Pd3InSn2Sb6 (R-3)

This crystal was derived from Pd3AuSn2Sb6 (R-3; itself a constructed crystal) by replacing Au by In.

Structure relaxed by r2SCAN in the program VASP. Relaxed separately: PBEsol (GPAW), the machine-learned potential MACE-MPA-0 and BEEF-vdW (VASP).

Computing times, on virtual CPUs of a shared Intel Xeon server
Method | k-points | One run
r2SCAN (VASP) | 5×5×5 | not given
r2SCAN (GPAW) | 5×5×5 | 8.4 min on 8 CPUs
PBEsol (GPAW) | 5×5×5 | 2.4 min on 8 CPUs
BEEF-vdW (VASP) | 5×5×5 | not given
r2SCAN+rVV10 (VASP) | 5×5×5 | not given
MACE-MPA-0 | n/a | under 1 s on 1 CPU
PBEsol+DMFT (w2dynamics) | 6×6×6 | not given
One run is the wall time to compute the 12-atom cell from scratch, at fixed geometry with those k-points, plus any analysis of its bands, orbitals and charges, which differs between methods. DMFT's k-points and times are for primitive cells, which can have fewer atoms, and one run covers its bands and all the iterations of its loop.

BEEF-vdW is a GGA with nonlocal correlation for dispersion forces, fitted with surface chemistry in mind. The density of states is a broadened average over interpolated bands, and can be 20% or more from the value at the Fermi level itself.

The crystal is trigonal (R-3). Its primitive cell in extended XYZ format, in Å:
12
Lattice="4.7014 2.7144 3.888 -4.7014 2.7144 3.888 0 -5.4287 3.888" pbc="T T T"
Pd 0 -2.714 1.944
Pd 2.351 1.357 1.944
Pd -2.351 1.357 1.944
Sn 0 0 1.464
Sn 0 0 10.2
Sb -1.238 2.194 7.421
Sb 1.238 -2.194 4.243
Sb -1.281 -2.169 7.421
Sb 1.281 2.169 4.243
Sb 2.519 -0.025 7.421
Sb -2.519 0.025 4.243
In 0 0 5.832

Property | r2SCAN | PBEsol | MACE-MPA-0 | BEEF-vdW
Formation energy (eV/atom) | −0.212 | −0.238 | −0.232 | −0.166
Volume per atom (Å³) | 24.81 | 24.05 | 25.22 | 26.13
Bulk modulus (GPa) | n/a | n/a | 66 | n/a
Density of states within 0.4 eV of E_F (states/eV per atom) | 0.51 | 0.51 | n/a | 0.56

It has no band gap in r2SCAN. Dynamical mean-field theory (PBEsol+DMFT in w2dynamics; U = 5.1 eV and J = 0.7 eV on Pd d; a static U of 2 eV on Sb p) describes the paramagnet at 600 K. Such results depend on U and J, and some true Mott insulators stay metals. The paramagnet is a Fermi liquid. It has a mass enhancement of 1.0 and no large unscreened d moment.

At 0 K, MACE-MPA-0 finds no imaginary vibration at the zone centre.